Relaxed structures from a DFT study of interstitial H in amorphous In-Ga-Zn oxide (In:Ga:Zn = 1:3:6)

They can include metastable forms and reference structures, such as a clean host or a free molecule. Learned potentials proposed many of the starting structures, and made any amorphous part.

A periodic cell (Ga21HIn7O84Zn42, charge +1), relaxed in r2SCAN:
155
Lattice="12.4301 0 0 0 12.4301 0 0 0 12.4301" pbc="T T T"
O 0.588 4.375 0.198
Ga 8.265 9.574 0.162
Zn 5.663 11.542 0.304
Zn 3.332 1.462 0.464
Zn 6.707 6.688 0.51
H 5.763 9.165 0.474
O 3.551 5.227 0.842
O 5.044 9.774 0.792
Zn 5.124 4.04 0.897
O 7.563 11.118 0.93
Zn 11.392 3.496 1.103
Ga 8.825 0 1.191
O 4.497 0.209 1.414
Ga 1.987 4.353 1.356
Zn 11.293 8.594 1.374
O 9.361 8.857 1.394
O 11.499 6.527 1.481
Zn 9.583 5.933 1.701
O 0.64 9.898 1.693
O 2.516 2.664 1.76
O 2.895 8.199 1.809
O 10.635 12.158 1.819
O 9.659 3.95 2.007
O 7.906 1.187 2.198
O 5.794 6.403 2.15
Zn 6.005 1.013 2.344
O 5.899 3.036 2.294
Zn 7.957 3.134 2.504
Zn 4.608 9.281 2.539
Zn 0.065 11.59 2.584
O 1.674 0.223 2.666
O 12.275 2.946 2.759
In 3.665 6.417 2.753
O 1.709 5.415 2.857
Ga 1.344 1.963 3.101
Zn 0.175 6.78 3.085
Ga 1.774 9.316 3.134
Zn 3.505 12.239 3.126
O 8.49 6.575 3.256
O 11.223 8.301 3.436
In 9.135 8.696 3.502
Ga 6.487 7.266 3.607
O 3.355 10.336 3.636
Zn 10.216 0.029 3.741
Zn 10.636 3.33 3.666
O 4.622 7.912 3.95
O 7.141 8.99 3.94
O 4.972 0.81 4.102
O 1.572 7.749 4.131
In 5.195 3.177 4.263
O 0.622 10.411 4.251
O 9.741 1.78 4.437
O 7.4 3.689 4.389
O 4.127 4.963 4.419
O 12.106 0.503 4.533
Zn 2.162 4.488 4.548
O 2.283 2.591 4.57
O 9.784 10.736 4.552
O 10.499 4.68 5.067
In 8.445 5.416 5.067
Zn 3.962 9.309 5.231
In 11.386 9.385 5.23
Zn 8.075 2.155 5.376
O 6.655 6.595 5.352
Ga 0.828 11.826 5.42
O 7.438 0.345 5.699
Ga 5.641 0.533 5.843
Zn 11.014 1.418 5.848
O 9.472 8.249 5.767
O 0.983 5.121 5.915
Zn 1.439 7.014 5.934
Zn 7.267 8.535 5.936
Zn 4.944 5.923 5.992
Zn 8.649 11.322 6.038
O 5.352 2.355 6.22
O 2.138 0.264 6.303
Ga 11.818 4.391 6.299
Zn 2.144 2.177 6.43
O 12.231 7.947 6.608
O 5.335 8.904 6.573
O 12.26 10.848 6.744
O 2.667 9.67 6.752
O 12.14 2.618 6.87
O 3.226 6.484 6.88
O 10.015 0.233 7.137
O 8.638 5.829 7.122
O 8.377 2.782 7.186
O 7.783 10.023 7.22
In 10.354 7.096 7.276
O 5.027 11.952 7.268
Zn 3.078 11.491 7.449
Zn 0.92 9.346 7.544
O 3.097 3.427 7.57
Zn 3.881 8.204 7.617
O 5.584 4.988 7.654
Ga 5.014 3.258 7.784
Zn 5.932 10.262 7.833
O 11.12 5.112 7.898
Ga 8.756 1.279 8.122
Ga 11.296 11.672 8.111
Zn 9.2 4.192 8.18
Ga 2.815 5.176 8.195
Zn 7.066 6.034 8.363
Ga 11.837 2.174 8.684
O 1.3 6.125 8.822
O 12.425 0.461 8.937
O 7.55 0.283 8.98
In 8.563 9.298 9.001
O 10.425 10.397 8.975
Zn 5.31 0.086 9.225
O 10.044 2.287 9.207
O 6.935 7.786 9.194
O 5.194 2.186 9.316
O 9.978 7.758 9.255
Ga 12.269 5.152 9.38
O 3.371 8.281 9.397
O 0.667 9.025 9.384
O 3.147 11.904 9.356
O 0.405 3.417 9.562
O 8.335 5.107 9.705
O 5.474 10.118 9.774
O 3.508 4.746 9.864
Ga 1.726 7.631 9.881
Zn 11.298 9.1 10.12
Zn 3.475 10.146 10.063
Zn 1.529 0.112 10.255
Zn 3.478 2.894 10.333
Ga 5.864 8.448 10.54
Zn 9.595 6.427 10.64
Zn 7.992 11.956 10.68
O 11.424 5.872 10.776
O 8.54 10.134 10.876
Ga 6.118 2.008 11.031
Zn 9.6 2.157 11.125
O 6.072 0.169 11.15
O 2.216 1.716 11.211
Ga 7.67 4.634 11.345
Zn 0.661 2.835 11.424
O 7.749 2.796 11.388
Zn 4.091 5.722 11.353
O 1.813 7.093 11.644
O 4.597 7.559 11.608
O 0.396 11.816 11.688
O 2.526 9.875 11.75
O 9.353 0.348 11.866
O 6.011 5.136 11.89
O 11.832 8.936 11.94
O 11.321 2.233 12.047
O 4.696 2.645 11.979
O 6.926 8.404 12.132
O 8.638 5.918 12.34
Zn 0.108 6.335 12.285
Ga 0.775 10.13 12.251
Zn 11.323 0.278 12.36
Ga 3.106 8.271 12.428

A periodic cell (Ga21HIn7O84Zn42, charge +1), relaxed in HSE06:
155
Lattice="12.4301 0 0 0 12.4301 0 0 0 12.4301" pbc="T T T"
O 0.595 4.368 0.209
Ga 8.246 9.575 0.167
Zn 5.658 11.546 0.309
Zn 3.344 1.47 0.454
Zn 6.73 6.681 0.511
H 5.75 9.164 0.469
O 3.569 5.218 0.838
O 5.044 9.777 0.788
Zn 5.138 4.024 0.889
O 7.561 11.125 0.921
Zn 11.406 3.468 1.117
Ga 8.825 12.428 1.186
Ga 2.002 4.358 1.349
O 4.502 0.218 1.418
Zn 11.272 8.605 1.369
O 9.34 8.865 1.4
O 11.504 6.544 1.479
O 2.512 2.666 1.745
Zn 9.593 5.924 1.703
O 0.65 9.912 1.709
O 2.899 8.183 1.802
O 10.624 12.154 1.824
O 9.67 3.946 2.008
O 5.805 6.421 2.15
O 7.905 1.18 2.189
O 5.908 3.044 2.308
Zn 6.003 1.022 2.368
Zn 7.974 3.116 2.514
Zn 4.583 9.269 2.524
Zn 0.071 11.596 2.615
O 1.675 0.233 2.7
In 3.687 6.411 2.736
O 12.281 2.939 2.775
O 1.739 5.422 2.844
Ga 1.361 1.976 3.095
Zn 0.182 6.787 3.072
Ga 1.769 9.319 3.143
Zn 3.511 12.236 3.126
O 8.496 6.574 3.26
O 11.208 8.318 3.431
In 9.132 8.691 3.502
Ga 6.486 7.27 3.613
O 3.351 10.328 3.632
Zn 10.195 0.019 3.744
Zn 10.637 3.33 3.67
O 4.619 7.904 3.942
O 7.15 8.982 3.945
O 4.973 0.815 4.114
O 1.556 7.753 4.124
In 5.239 3.198 4.271
O 0.623 10.401 4.274
O 9.741 1.78 4.435
O 7.418 3.692 4.398
O 4.146 4.957 4.409
O 12.076 0.465 4.545
Zn 2.175 4.495 4.538
O 2.277 2.601 4.568
O 9.773 10.727 4.564
O 10.489 4.68 5.069
In 8.45 5.426 5.062
Zn 3.963 9.304 5.226
In 11.376 9.383 5.222
O 6.659 6.59 5.346
Zn 8.091 2.156 5.394
Ga 0.809 11.817 5.437
O 7.435 0.346 5.693
Ga 5.647 0.542 5.846
O 9.481 8.247 5.768
Zn 11.004 1.406 5.851
O 0.966 5.121 5.883
Zn 1.422 7.006 5.924
Zn 7.266 8.536 5.935
Zn 4.944 5.923 5.989
Zn 8.64 11.323 6.05
O 5.357 2.365 6.215
O 2.117 0.259 6.311
Ga 11.811 4.395 6.294
Zn 2.189 2.168 6.415
O 12.218 7.95 6.595
O 5.328 8.899 6.574
O 2.662 9.668 6.751
O 12.241 10.842 6.756
O 12.098 2.628 6.871
O 3.223 6.478 6.878
O 8.643 5.837 7.111
O 10.009 0.233 7.153
O 8.383 2.779 7.199
O 7.786 10.013 7.234
In 10.35 7.105 7.273
O 5.03 11.955 7.262
Zn 3.081 11.491 7.441
Zn 0.907 9.342 7.536
O 3.108 3.428 7.572
Zn 3.862 8.204 7.612
O 5.587 4.99 7.653
Ga 5.022 3.263 7.782
Zn 5.931 10.258 7.825
O 11.123 5.132 7.887
Ga 8.763 1.286 8.14
Ga 11.286 11.672 8.121
Zn 9.2 4.204 8.169
Ga 2.833 5.178 8.198
Zn 7.072 6.042 8.361
Ga 11.829 2.174 8.678
O 1.312 6.11 8.824
O 12.415 0.464 8.936
O 7.554 0.307 8.999
In 8.568 9.298 9.007
O 10.411 10.419 9.007
Zn 5.275 0.077 9.236
O 10.047 2.287 9.214
O 6.943 7.793 9.201
O 9.978 7.768 9.241
O 5.198 2.188 9.308
Ga 12.271 5.153 9.365
O 3.35 8.279 9.389
O 0.655 9.002 9.372
O 3.141 11.891 9.354
O 0.386 3.418 9.56
O 8.336 5.11 9.701
O 5.463 10.11 9.764
O 3.525 4.75 9.861
Ga 1.719 7.622 9.88
Zn 11.304 9.11 10.123
Zn 3.466 10.134 10.069
Zn 1.528 0.123 10.257
Zn 3.494 2.896 10.327
Ga 5.872 8.456 10.542
Zn 9.602 6.42 10.623
Zn 7.985 11.949 10.683
O 11.432 5.879 10.757
O 8.504 10.12 10.874
Ga 6.131 2 11.01
O 6.061 0.168 11.146
Zn 9.605 2.147 11.127
O 2.22 1.73 11.202
Ga 7.678 4.634 11.338
Zn 0.655 2.841 11.418
O 7.75 2.8 11.373
Zn 4.122 5.721 11.35
O 1.798 7.094 11.64
O 4.587 7.569 11.586
O 0.41 11.826 11.704
O 2.517 9.861 11.755
O 9.352 0.343 11.866
O 6.028 5.134 11.895
O 4.716 2.639 11.967
O 11.824 8.977 11.951
O 11.325 2.225 12.055
O 6.912 8.402 12.14
O 8.646 5.907 12.334
Zn 0.102 6.313 12.281
Ga 0.78 10.143 12.271
Zn 11.32 0.271 12.368
Ga 3.095 8.256 12.421

A periodic cell (Ga21In7O84Zn42), relaxed in r2SCAN:
154
Lattice="12.4301 0 0 0 12.4301 0 0 0 12.4301" pbc="T T T"
Ga 8.186 9.514 0.144
O 0.557 4.348 0.242
Ga 3.656 8.801 0.338
Zn 5.642 11.458 0.316
Zn 6.245 6.848 0.427
Zn 3.346 1.49 0.461
Zn 5.139 4.111 0.864
O 3.496 5.206 0.89
O 7.549 11.078 0.942
O 5.079 9.766 1.018
Zn 11.362 3.464 1.108
Ga 8.826 12.384 1.188
O 4.501 0.223 1.394
Ga 1.944 4.326 1.418
Zn 11.279 8.594 1.351
O 9.345 8.889 1.393
O 11.511 6.549 1.483
Zn 9.575 5.927 1.672
O 0.679 9.912 1.7
O 2.505 2.639 1.792
O 2.773 8.158 1.788
O 10.642 12.13 1.82
O 9.666 3.938 2.055
O 7.916 1.165 2.185
O 5.714 6.326 2.158
Zn 6.007 1.037 2.29
O 5.91 3.05 2.266
Zn 7.954 3.126 2.484
Zn 0.086 11.565 2.584
O 1.696 0.19 2.748
O 12.265 2.885 2.757
In 3.591 6.471 2.772
O 1.667 5.4 2.907
Zn 5.22 9.464 2.882
Ga 1.346 1.934 3.132
Zn 0.192 6.82 3.075
Ga 1.901 9.309 3.098
Zn 3.549 12.202 3.099
O 8.456 6.58 3.248
O 11.199 8.315 3.423
In 9.095 8.709 3.482
Ga 6.49 7.146 3.586
O 3.499 10.314 3.641
Zn 10.217 0.022 3.731
Zn 10.649 3.306 3.682
O 7.012 8.984 3.787
O 4.619 7.842 4.01
O 4.996 0.822 4.09
In 5.21 3.165 4.242
O 1.597 7.76 4.154
O 0.705 10.386 4.255
O 7.41 3.685 4.387
O 4.124 4.933 4.42
O 12.089 0.46 4.548
O 9.746 1.76 4.456
O 9.765 10.719 4.545
O 2.243 2.582 4.613
Zn 2.173 4.479 4.582
O 10.513 4.676 5.062
In 8.471 5.402 5.067
Zn 3.9 9.229 5.248
In 11.411 9.405 5.183
Zn 8.077 2.151 5.383
O 6.679 6.585 5.354
Ga 0.862 11.819 5.407
O 7.44 0.338 5.691
O 9.377 8.214 5.702
Ga 5.643 0.536 5.842
Zn 11.022 1.402 5.864
O 0.982 5.125 5.932
Zn 4.941 5.918 5.96
Zn 1.437 7.012 5.951
Zn 7.259 8.489 5.971
Zn 8.668 11.337 6.064
O 5.359 2.355 6.22
O 2.135 0.267 6.332
Ga 11.819 4.391 6.309
Zn 2.136 2.184 6.475
O 12.186 7.963 6.585
O 5.356 8.933 6.558
O 12.265 10.847 6.732
O 2.675 9.647 6.785
O 12.139 2.615 6.882
O 3.252 6.5 6.865
O 8.637 5.816 7.118
O 10.02 0.222 7.158
O 8.418 2.781 7.183
O 7.807 10.027 7.22
In 10.317 7.108 7.252
O 5.034 11.962 7.276
Zn 3.093 11.479 7.445
Zn 0.906 9.334 7.536
O 3.103 3.442 7.599
O 5.569 4.985 7.637
Zn 3.945 8.188 7.636
Ga 5.017 3.251 7.787
Zn 5.957 10.279 7.835
O 11.12 5.128 7.891
Ga 8.77 1.289 8.147
Ga 11.318 11.668 8.121
Zn 9.197 4.201 8.213
Ga 2.858 5.211 8.211
Zn 7.049 6.016 8.378
Ga 11.844 2.186 8.705
O 1.32 6.186 8.732
O 7.546 0.307 8.992
O 0.005 0.468 8.951
O 6.871 7.834 9.041
In 8.561 9.311 9.028
O 10.453 10.384 8.98
O 10.053 2.291 9.229
O 9.974 7.766 9.235
Zn 5.264 0.092 9.262
O 5.189 2.198 9.332
Ga 12.323 5.193 9.337
O 3.427 8.245 9.416
O 0.722 9.071 9.395
O 3.155 11.898 9.357
O 0.417 3.442 9.559
O 8.294 5.119 9.699
O 5.487 10.13 9.781
O 3.501 4.839 9.91
Ga 1.747 7.65 9.907
Zn 3.474 10.119 10.02
Zn 11.331 9.08 10.117
Zn 1.552 0.123 10.284
Zn 3.51 2.994 10.382
Ga 5.894 8.432 10.498
Zn 9.637 6.405 10.618
O 11.49 5.934 10.716
Zn 7.966 11.979 10.697
O 8.533 10.173 10.885
Ga 6.127 2.019 11.047
O 6.055 0.168 11.181
O 2.232 1.752 11.204
Zn 9.589 2.169 11.157
O 7.752 2.811 11.386
Zn 0.662 2.854 11.424
Ga 7.694 4.679 11.404
Zn 3.54 5.965 11.47
O 1.806 6.964 11.573
O 4.632 7.621 11.692
O 0.426 11.779 11.696
O 2.612 9.925 11.765
O 9.358 0.341 11.875
O 6.038 5.155 11.909
O 7.149 8.184 11.888
O 11.882 8.92 11.935
O 11.333 2.202 12.043
O 4.706 2.657 11.995
Zn 11.332 0.239 12.339
O 8.901 5.749 12.29
Zn 0.121 6.329 12.283
Ga 0.846 10.084 12.265

A periodic cell (Ga21In7O84Zn42), relaxed in HSE06:
154
Lattice="12.4301 0 0 0 12.4301 0 0 0 12.4301" pbc="T T T"
Ga 8.178 9.518 0.148
O 0.566 4.342 0.25
Ga 3.662 8.803 0.338
Zn 5.638 11.466 0.324
Zn 6.234 6.837 0.414
Zn 3.355 1.496 0.457
Zn 5.147 4.097 0.854
O 3.51 5.202 0.883
O 7.549 11.088 0.928
O 5.075 9.768 1.02
Zn 11.379 3.439 1.12
Ga 8.825 12.385 1.181
Zn 11.256 8.598 1.342
O 4.506 0.23 1.402
Ga 1.96 4.332 1.412
O 9.329 8.905 1.404
O 11.516 6.562 1.479
Zn 9.581 5.916 1.664
O 0.7 9.927 1.714
O 2.5 2.642 1.782
O 2.792 8.16 1.794
O 10.631 12.126 1.823
O 9.674 3.933 2.051
O 7.914 1.16 2.177
O 5.712 6.35 2.159
Zn 6.003 1.05 2.315
O 5.917 3.061 2.281
Zn 7.968 3.111 2.491
Zn 0.098 11.567 2.611
O 1.7 0.201 2.776
O 12.268 2.878 2.771
In 3.607 6.472 2.762
O 1.695 5.408 2.895
Zn 5.207 9.448 2.88
Ga 1.358 1.946 3.128
Zn 0.198 6.828 3.063
Ga 1.908 9.309 3.102
Zn 3.554 12.203 3.105
O 8.456 6.576 3.25
O 11.186 8.328 3.419
In 9.092 8.698 3.486
Ga 6.494 7.145 3.59
O 3.501 10.311 3.647
Zn 10.202 0.01 3.731
Zn 10.645 3.306 3.682
O 7.016 8.974 3.791
O 4.616 7.835 4.014
O 4.997 0.834 4.105
O 1.586 7.764 4.147
In 5.251 3.187 4.254
O 0.71 10.376 4.274
O 7.427 3.686 4.395
O 4.141 4.923 4.417
O 9.749 1.756 4.452
O 12.067 0.424 4.554
O 2.227 2.592 4.614
Zn 2.184 4.485 4.573
O 9.758 10.708 4.557
O 10.501 4.673 5.062
In 8.474 5.41 5.063
In 11.407 9.403 5.172
O 6.681 6.578 5.348
Zn 3.9 9.226 5.254
Zn 8.095 2.149 5.396
Ga 0.848 11.808 5.42
O 7.438 0.336 5.684
O 9.379 8.208 5.699
Ga 5.65 0.548 5.847
Zn 11.018 1.388 5.862
O 0.964 5.126 5.901
Zn 1.421 7.005 5.941
Zn 4.938 5.92 5.959
Zn 7.252 8.489 5.965
Zn 8.661 11.336 6.073
O 5.369 2.367 6.219
O 2.118 0.261 6.338
Ga 11.811 4.394 6.301
Zn 2.17 2.176 6.463
O 12.171 7.968 6.572
O 5.349 8.926 6.568
O 12.248 10.843 6.741
O 2.669 9.643 6.791
O 12.103 2.624 6.879
O 3.248 6.495 6.866
O 8.64 5.824 7.106
O 10.017 0.223 7.169
O 8.425 2.777 7.192
In 10.312 7.116 7.244
O 7.811 10.018 7.231
O 5.036 11.966 7.271
Zn 3.096 11.481 7.437
Zn 0.891 9.332 7.53
O 3.112 3.444 7.599
O 5.569 4.989 7.641
Zn 3.924 8.186 7.639
Ga 5.022 3.259 7.786
Zn 5.958 10.276 7.831
O 11.121 5.144 7.876
Ga 11.311 11.669 8.128
Ga 8.78 1.295 8.16
Zn 9.196 4.211 8.198
Ga 2.868 5.211 8.214
Zn 7.053 6.023 8.379
Ga 11.838 2.186 8.695
O 1.325 6.172 8.73
O 12.428 0.472 8.946
O 7.556 0.329 9.007
In 8.569 9.31 9.029
O 10.443 10.405 9.005
O 6.887 7.838 9.057
O 10.059 2.289 9.232
O 9.976 7.775 9.217
Zn 5.227 0.089 9.273
O 5.192 2.202 9.325
Ga 12.32 5.192 9.321
O 3.406 8.238 9.415
O 0.71 9.051 9.385
O 3.147 11.883 9.355
O 0.396 3.443 9.555
O 8.298 5.118 9.693
O 5.474 10.12 9.774
O 3.503 4.84 9.909
Ga 1.734 7.64 9.903
Zn 3.465 10.104 10.027
Zn 11.335 9.091 10.121
Zn 1.55 0.133 10.285
Zn 3.527 2.995 10.382
Ga 5.909 8.443 10.504
Zn 9.644 6.397 10.599
O 11.497 5.942 10.696
Zn 7.959 11.97 10.698
O 8.505 10.159 10.879
Ga 6.139 2.011 11.028
O 6.044 0.168 11.173
O 2.234 1.763 11.198
Zn 9.595 2.156 11.154
O 7.756 2.811 11.37
Zn 0.655 2.859 11.417
Ga 7.707 4.675 11.396
Zn 3.533 5.976 11.466
O 1.796 6.957 11.565
O 4.633 7.63 11.681
O 0.437 11.786 11.71
O 2.608 9.917 11.773
O 9.357 0.335 11.873
O 6.059 5.144 11.915
O 7.138 8.193 11.905
O 11.876 8.956 11.946
O 11.335 2.195 12.049
O 4.724 2.647 11.986
Zn 11.331 0.233 12.348
O 8.911 5.742 12.278
Zn 0.114 6.308 12.276
Ga 0.85 10.096 12.284

A periodic cell (Ga21HIn7O84Zn42, charge +1), relaxed in r2SCAN:
155
Lattice="12.4301 0 0 0 12.4301 0 0 0 12.4301" pbc="T T T"
Ga 8.189 9.537 0.101
O 0.641 4.289 0.302
Ga 3.642 8.773 0.34
Zn 5.637 11.462 0.293
Zn 6.28 6.857 0.404
Zn 3.34 1.543 0.545
O 3.502 5.132 0.947
O 7.539 11.093 0.916
Zn 5.207 4.089 0.979
O 5.034 9.787 1.021
Zn 11.384 3.465 1.094
Ga 8.826 12.382 1.175
Zn 11.268 8.574 1.302
O 4.528 0.241 1.383
O 9.361 8.972 1.361
Ga 1.963 4.252 1.547
O 11.51 6.539 1.466
Zn 9.577 5.934 1.639
O 0.683 9.853 1.658
O 2.767 8.109 1.794
O 10.645 12.157 1.833
O 9.694 3.935 2.021
O 2.724 2.661 2.123
O 5.735 6.318 2.135
O 7.908 1.166 2.175
Zn 6.007 1.031 2.364
Zn 7.992 3.091 2.424
O 1.657 0.226 2.535
O 5.872 3.055 2.51
Zn 0.086 11.528 2.455
O 12.325 2.979 2.77
In 3.621 6.429 2.76
O 1.631 5.438 2.938
Zn 5.205 9.442 2.871
Zn 3.47 12.072 2.942
Zn 0.155 6.828 3.075
Ga 1.879 9.271 3.072
O 8.468 6.664 3.155
Ga 1.202 1.828 3.289
O 11.17 8.335 3.394
In 9.082 8.791 3.436
Ga 6.497 7.148 3.561
O 3.449 10.265 3.616
Zn 10.269 0.049 3.737
Zn 10.659 3.365 3.673
O 6.998 8.999 3.787
In 4.298 2.804 4.011
O 4.613 7.824 4.001
O 4.83 0.681 4.069
O 1.479 7.82 4.21
O 0.682 10.486 4.18
H 6.826 4.082 4.273
O 7.766 3.866 4.351
O 4.032 4.88 4.381
O 12.262 0.662 4.522
O 9.78 1.788 4.454
Zn 2.055 4.572 4.631
O 9.817 10.739 4.579
O 2.21 2.604 4.7
O 10.6 4.737 5.052
In 8.704 5.762 5.078
In 11.49 9.402 5.131
Zn 3.884 9.212 5.239
O 6.679 6.53 5.306
Zn 8.079 2.181 5.378
Ga 0.886 11.849 5.405
O 7.406 0.365 5.574
O 9.305 8.008 5.621
Ga 5.609 0.569 5.803
Zn 11.052 1.447 5.864
Zn 4.944 5.792 5.905
Zn 7.211 8.481 5.944
Zn 1.458 7.054 6.01
O 5.274 2.392 6.061
O 0.996 5.163 6.058
Zn 8.645 11.383 6.057
O 2.143 0.301 6.35
Ga 11.823 4.428 6.366
O 5.352 8.963 6.538
Zn 1.991 2.209 6.613
O 12.163 8.011 6.612
O 12.282 10.886 6.692
O 2.671 9.658 6.778
O 12.188 2.634 6.906
O 3.282 6.495 6.866
O 10.037 0.26 7.124
O 8.388 2.777 7.181
O 8.663 5.84 7.172
O 7.831 10.009 7.176
In 10.336 7.154 7.334
O 5.05 11.994 7.263
Zn 3.112 11.492 7.436
O 3.09 3.442 7.62
O 5.556 4.95 7.618
Zn 3.978 8.176 7.627
Zn 0.912 9.378 7.561
Ga 5.002 3.206 7.707
Zn 5.977 10.31 7.805
O 11.123 5.144 7.938
Ga 8.782 1.299 8.149
Ga 11.316 11.678 8.093
Zn 9.169 4.206 8.214
Ga 2.888 5.218 8.234
Zn 7.024 5.999 8.366
Ga 11.844 2.187 8.736
O 1.34 6.2 8.759
O 7.575 0.262 8.946
O 10.461 10.333 8.864
O 12.426 0.464 8.961
O 6.844 7.827 9.019
In 8.528 9.305 9.027
O 10.05 2.31 9.226
Zn 5.262 0.107 9.253
O 5.194 2.206 9.316
O 9.964 7.771 9.299
Ga 12.353 5.192 9.366
O 3.467 8.258 9.413
O 0.744 9.077 9.411
O 3.156 11.918 9.354
O 0.452 3.432 9.559
O 8.268 5.113 9.707
O 5.504 10.145 9.755
O 3.503 4.84 9.942
Ga 1.788 7.661 9.927
Zn 3.491 10.14 10.011
Zn 11.324 9.111 10.096
Zn 1.576 0.132 10.316
Zn 3.544 3 10.416
Ga 5.845 8.423 10.467
Zn 9.65 6.377 10.637
Zn 7.971 11.992 10.682
O 11.486 5.829 10.777
O 8.6 10.202 10.861
Ga 6.12 2.024 11.056
O 6.069 0.173 11.157
Zn 9.589 2.192 11.164
O 2.261 1.756 11.281
O 7.752 2.808 11.405
Zn 0.682 2.859 11.42
Ga 7.669 4.677 11.402
Zn 3.548 5.917 11.537
O 1.825 6.957 11.59
O 4.63 7.597 11.702
O 2.617 9.899 11.746
O 0.43 11.766 11.695
O 9.367 0.354 11.872
O 7.126 8.227 11.854
O 11.872 8.913 11.9
O 11.345 2.209 12.028
O 6.027 5.126 11.97
O 4.733 2.664 12.053
Ga 0.848 10.053 12.219
Zn 11.333 0.242 12.296
O 8.853 5.774 12.291
Zn 0.167 6.277 12.302

A periodic cell (Ga21HIn7O84Zn42, charge +1), relaxed in HSE06:
155
Lattice="12.4301 0 0 0 12.4301 0 0 0 12.4301" pbc="T T T"
Ga 8.183 9.54 0.113
O 0.64 4.288 0.303
Ga 3.652 8.777 0.338
Zn 5.638 11.47 0.304
Zn 6.265 6.843 0.398
Zn 3.353 1.545 0.537
O 3.515 5.142 0.937
O 7.543 11.103 0.91
Zn 5.205 4.079 0.976
O 5.036 9.789 1.021
Zn 11.401 3.439 1.11
Ga 8.83 12.383 1.175
Zn 11.25 8.582 1.297
O 4.534 0.246 1.395
O 9.349 8.989 1.379
Ga 1.977 4.273 1.525
O 11.512 6.559 1.461
Zn 9.583 5.925 1.632
O 0.7 9.864 1.673
O 2.789 8.113 1.796
O 10.64 12.152 1.839
O 9.707 3.931 2.02
O 2.701 2.669 2.09
O 5.728 6.338 2.142
O 7.902 1.167 2.158
Zn 6.003 1.046 2.382
Zn 8.017 3.075 2.436
O 5.857 3.061 2.533
Zn 0.103 11.53 2.481
O 1.668 0.228 2.574
O 12.326 2.973 2.793
In 3.632 6.434 2.755
O 1.651 5.449 2.918
Zn 5.198 9.426 2.867
Zn 3.484 12.076 2.959
Zn 0.16 6.837 3.064
Ga 1.892 9.271 3.073
O 8.467 6.655 3.157
Ga 1.241 1.855 3.256
O 11.162 8.342 3.399
In 9.083 8.771 3.446
Ga 6.502 7.146 3.565
O 3.457 10.263 3.62
Zn 10.278 0.037 3.747
Zn 10.653 3.362 3.68
O 7.005 8.986 3.788
In 4.326 2.813 4.049
O 4.611 7.82 4.005
O 4.835 0.694 4.091
H 6.833 4.072 4.243
O 1.477 7.824 4.2
O 0.691 10.478 4.199
O 7.767 3.861 4.346
O 4.036 4.878 4.377
O 12.231 0.632 4.529
O 9.776 1.783 4.453
Zn 2.059 4.57 4.606
O 9.819 10.724 4.594
O 2.236 2.604 4.684
O 10.58 4.734 5.057
In 8.694 5.76 5.077
In 11.497 9.408 5.119
Zn 3.886 9.21 5.244
O 6.677 6.52 5.299
Zn 8.088 2.178 5.387
Ga 0.869 11.85 5.413
O 7.403 0.363 5.577
O 9.29 7.989 5.618
Ga 5.616 0.571 5.819
Zn 11.046 1.441 5.867
Zn 4.94 5.793 5.905
Zn 7.203 8.478 5.941
O 0.974 5.164 6.01
Zn 1.443 7.047 5.997
O 5.276 2.391 6.077
Zn 8.641 11.378 6.062
O 2.125 0.302 6.351
Ga 11.814 4.432 6.356
O 5.347 8.954 6.55
Zn 1.994 2.213 6.597
O 12.144 8.016 6.593
O 12.271 10.884 6.702
O 2.666 9.655 6.782
O 12.178 2.644 6.9
O 3.275 6.49 6.864
O 10.039 0.262 7.135
O 8.401 2.771 7.184
O 8.662 5.842 7.164
O 7.833 10.003 7.188
In 10.327 7.155 7.317
O 5.049 11.99 7.266
Zn 3.109 11.498 7.427
O 3.088 3.448 7.615
O 5.551 4.952 7.624
Zn 3.957 8.174 7.63
Zn 0.899 9.376 7.552
Ga 4.997 3.213 7.715
Zn 5.977 10.302 7.808
O 11.124 5.156 7.922
Ga 11.314 11.681 8.099
Ga 8.792 1.303 8.159
Zn 9.163 4.212 8.202
Ga 2.897 5.221 8.235
Zn 7.025 6.006 8.371
Ga 11.842 2.188 8.725
O 1.343 6.186 8.751
O 10.451 10.367 8.904
O 7.586 0.285 8.962
O 12.424 0.471 8.956
O 6.866 7.833 9.039
In 8.541 9.31 9.024
O 10.058 2.309 9.225
Zn 5.22 0.101 9.27
O 5.191 2.208 9.314
Ga 12.35 5.192 9.347
O 9.967 7.783 9.269
O 3.438 8.249 9.409
O 0.728 9.058 9.397
O 3.148 11.899 9.352
O 0.432 3.435 9.557
O 8.269 5.112 9.702
O 5.49 10.131 9.755
O 3.505 4.843 9.939
Ga 1.77 7.651 9.919
Zn 3.482 10.12 10.016
Zn 11.328 9.116 10.097
Zn 1.577 0.14 10.319
Zn 3.559 3.004 10.42
Ga 5.875 8.436 10.482
Zn 9.653 6.373 10.611
O 11.494 5.855 10.748
Zn 7.965 11.984 10.685
O 8.559 10.185 10.859
Ga 6.131 2.019 11.04
O 6.057 0.175 11.152
Zn 9.598 2.174 11.158
O 2.262 1.769 11.275
O 7.758 2.804 11.385
Zn 0.675 2.863 11.414
Ga 7.689 4.67 11.4
Zn 3.538 5.937 11.525
O 1.812 6.953 11.578
O 4.634 7.608 11.689
O 0.443 11.774 11.71
O 2.613 9.893 11.753
O 9.37 0.344 11.873
O 7.122 8.229 11.883
O 11.865 8.95 11.909
O 11.348 2.2 12.038
O 4.751 2.656 12.047
O 6.057 5.109 11.986
Ga 0.852 10.063 12.237
Zn 11.333 0.235 12.307
O 8.877 5.76 12.276
Zn 0.154 6.266 12.292
